Relaxed surfaces of AlKTi2N4 (R-3m)

Miller indices refer to the conventional cell with roughly a = 3.0 Å, c = 33.8 Å. A slab's termination, or an adsorbate's site, needn't be the most stable one. Unless it was free, the lattice is the bulk crystal's, which may come from another functional.

A (01-18) slab (5 Al, 5 K, 20 N and 10 Ti atoms), relaxed in r2SCAN+rVV10:
40
Lattice="2.9959 0 0 0 13.0504 0 0 0 25.1295" pbc="T T F"
K 1.498 5.276 7.512
N 0 2.817 7.706
Ti 1.498 1.698 8.031
N 0 13.01 8.198
N 0 10.312 8.403
Al 1.498 11.726 8.413
N 0 7.539 8.487
Ti 1.498 8.834 8.562
N 1.498 1.584 10.013
Ti 0 0.363 10.237
K 0 3.851 10.177
N 1.498 11.722 10.382
Ti 0 7.213 10.458
N 1.498 8.913 10.497
Al 0 10.377 10.492
N 1.498 6.028 10.654
N 0 0.172 12.27
N 0 10.319 12.493
Ti 1.498 12.016 12.464
K 1.498 2.399 12.565
N 0 7.528 12.636
Al 1.498 8.924 12.565
Ti 1.498 5.831 12.666
N 0 4.626 12.86
N 1.498 11.819 14.476
Al 0 7.47 14.638
N 1.498 8.935 14.633
N 1.498 6.126 14.747
Ti 0 10.634 14.672
Ti 0 4.434 14.893
K 0 0.946 14.952
N 1.498 3.213 15.117
Ti 1.498 9.013 16.568
N 0 10.308 16.643
Al 1.498 6.122 16.717
N 0 7.536 16.727
N 0 4.838 16.931
Ti 1.498 3.099 17.098
N 0 1.98 17.424
K 1.498 12.571 17.617

A (0001) slab (2 Al, 2 K, 8 N and 4 Ti atoms), relaxed in r2SCAN+rVV10:
16
Lattice="2.9959 0 0 0 5.1891 0 0 0 26.6254" pbc="T T F"
K 0 5.162 7.962
N 1.498 0.852 9.897
N 0 3.475 9.92
Ti 0 1.746 10.79
Ti 1.498 4.314 10.854
N 1.498 2.594 12.189
N 0 5.188 12.207
Al 1.498 0.865 13.313
Al 0 3.459 13.313
N 0 1.73 14.419
N 1.498 4.324 14.437
Ti 1.498 2.605 15.771
Ti 0 5.173 15.835
N 1.498 0.877 16.728
N 0 3.444 16.705
K 0 1.757 18.664

A (0 1 -1 11) slab (12 Al, 12 K, 48 N and 24 Ti atoms), relaxed in r2SCAN+rVV10:
96
Lattice="5.9918 0 0 1.498 14.5927 0 0 0 27.3644" pbc="T T F"
K 5.991 13.446 7.083
N 3.008 0.362 8.491
N 5.98 0.361 8.491
Ti 1.497 1.585 8.745
Ti 4.494 1.657 8.793
N 2.994 3.087 8.816
N 5.994 3.087 8.815
N 2.996 8.642 8.948
N 5.993 8.646 8.94
Al 1.498 4.466 9.039
Al 4.494 4.483 9.041
N 2.995 5.77 9.008
N 5.992 5.77 9.009
Ti 1.498 7.477 9.114
Ti 4.494 7.481 9.113
K 1.518 10.964 9.213
K 4.475 10.966 9.221
N 5.992 13.059 10.347
Ti 1.501 14.28 10.347
Ti 4.49 14.28 10.348
N 2.996 13.066 10.382
N 1.497 1.361 10.668
N 4.494 1.374 10.688
Al 2.989 2.816 10.902
Al 5.999 2.816 10.903
N 1.498 4.164 10.979
N 4.494 4.169 10.98
Ti 2.996 5.843 11.11
Ti 5.991 5.843 11.109
N 1.498 7.091 11.051
N 4.494 7.092 11.052
K 2.995 9.302 11.572
K 5.993 9.307 11.564
N 1.497 11.4 12.346
N 4.495 11.398 12.344
Ti 2.996 12.634 12.331
Ti 5.992 12.631 12.324
N 1.495 14.259 12.571
N 4.496 14.26 12.572
Al 1.497 1.052 12.743
Al 4.495 1.054 12.743
N 2.993 2.457 12.847
N 5.995 2.457 12.85
Ti 1.498 4.124 13.1
Ti 4.495 4.124 13.095
N 2.996 5.358 13.07
N 5.992 5.358 13.071
K 1.497 7.512 13.682
K 4.495 7.512 13.683
N 2.996 9.665 14.294
N 5.992 9.665 14.293
Ti 1.497 10.9 14.27
Ti 4.494 10.9 14.264
N 2.999 12.567 14.518
N 5.989 12.566 14.515
Al 1.497 13.969 14.621
Al 4.495 13.971 14.621
N 1.496 0.763 14.793
N 4.496 0.764 14.793
Ti 2.996 2.389 15.033
Ti 5.991 2.393 15.04
N 1.497 3.625 15.02
N 4.495 3.624 15.018
K 2.996 5.721 15.792
K 5.99 5.717 15.8
N 1.498 7.932 16.312
N 4.494 7.933 16.313
Ti 2.995 9.181 16.254
Ti 5.992 9.181 16.255
N 1.498 10.854 16.385
N 4.494 10.86 16.385
Al 3.003 12.208 16.463
Al 5.985 12.208 16.462
N 1.498 13.649 16.676
N 4.495 13.663 16.696
Ti 1.501 0.743 17.017
Ti 4.49 0.744 17.018
N 2.996 1.957 16.982
N 5.992 1.964 17.017
K 1.517 4.057 18.143
K 4.474 4.06 18.151
Ti 1.498 7.542 18.251
Ti 4.494 7.547 18.251
Al 1.498 10.541 18.323
Al 4.494 10.558 18.326
N 2.996 6.382 18.416
N 5.991 6.377 18.425
N 2.997 9.253 18.356
N 5.991 9.253 18.355
N 2.998 11.936 18.548
N 5.99 11.936 18.549
Ti 1.498 13.366 18.572
Ti 4.494 13.439 18.619
N 1.486 0.069 18.873
N 4.506 0.07 18.873
K 5.993 1.577 20.281
